Relaxed structures: Al3AuO6

In Al3AuO6 at 2 GPa, every Al atom was replaced by As or In. Each began in the structure of Al3AuO6, and the atoms and the lattice relaxed at 2 GPa within its symmetry.

Al3AuO6 (P-1), at 2 GPa, relaxed in r2SCAN (VASP):
{"group": "P-1", "cell": {"a": 2.953, "b": 5.028, "c": 6.91, "alpha": 81.45, "beta": 87.22, "gamma": 78.71}, "sites": [["Al", "1b", 0, 0, 0.5], ["Al", "2i", 0.3676, 0.5013, 0.7095], ["Au", "1a", 0, 0, 0], ["O", "2i", 0.0835, 0.842, 0.7533], ["O", "2i", 0.1149, 0.6294, 0.1594], ["O", "2i", 0.4216, 0.2642, 0.523]]}

As3AuO6 (C2/m), at 2 GPa, relaxed in r2SCAN (VASP):
{"group": "C2/m", "cell": {"a": 13.722, "b": 2.782, "c": 7.12, "beta": 93.36}, "sites": [["As", "2c", 0, 0, 0.5], ["As", "4i", 0.1978, 0, 0.2942], ["Au", "2a", 0, 0, 0], ["O", "4i", 0.064, 0, 0.2721], ["O", "4i", 0.0792, 0.5, 0.5879], ["O", "4i", 0.2086, 0.5, 0.1365]]}

As3AuO6 (started in C2/m), at 2 GPa, relaxed in PBEsol (VASP):
{"group": "P-1", "cell": {"a": 2.795, "b": 6.797, "c": 7.126, "alpha": 86.61, "beta": 89.99, "gamma": 78.14}, "sites": [["As", "1b", 0, 0, 0.5], ["As", "2i", 0.2042, 0.5917, 0.3051], ["Au", "1a", 0, 0, 0], ["O", "2i", 0.0644, 0.8717, 0.269], ["O", "2i", 0.2787, 0.4423, 0.8523], ["O", "2i", 0.4163, 0.1675, 0.4136]]}

In3AuO6 (P-1), at 2 GPa, relaxed in r2SCAN (VASP) (doubtful: two programs disagree under PBEsol):
{"group": "P-1", "cell": {"a": 3.341, "b": 5.412, "c": 6.946, "alpha": 88.55, "beta": 78.15, "gamma": 89.18}, "sites": [["Au", "1a", 0, 0, 0], ["In", "1b", 0, 0, 0.5], ["In", "2i", 0.3824, 0.5281, 0.7628], ["O", "2i", 0.1196, 0.1952, 0.2221], ["O", "2i", 0.1794, 0.6718, 0.0933], ["O", "2i", 0.4721, 0.2551, 0.541]]}

In3AuO6 (P-1), at 2 GPa, relaxed in PBEsol (VASP) (doubtful: two programs disagree under PBEsol):
{"group": "P-1", "cell": {"a": 3.339, "b": 5.404, "c": 6.926, "alpha": 88.39, "beta": 78.21, "gamma": 89.01}, "sites": [["Au", "1a", 0, 0, 0], ["In", "1b", 0, 0, 0.5], ["In", "2i", 0.3823, 0.5282, 0.7626], ["O", "2i", 0.1207, 0.1944, 0.221], ["O", "2i", 0.1777, 0.6716, 0.093], ["O", "2i", 0.4723, 0.2555, 0.5394]]}
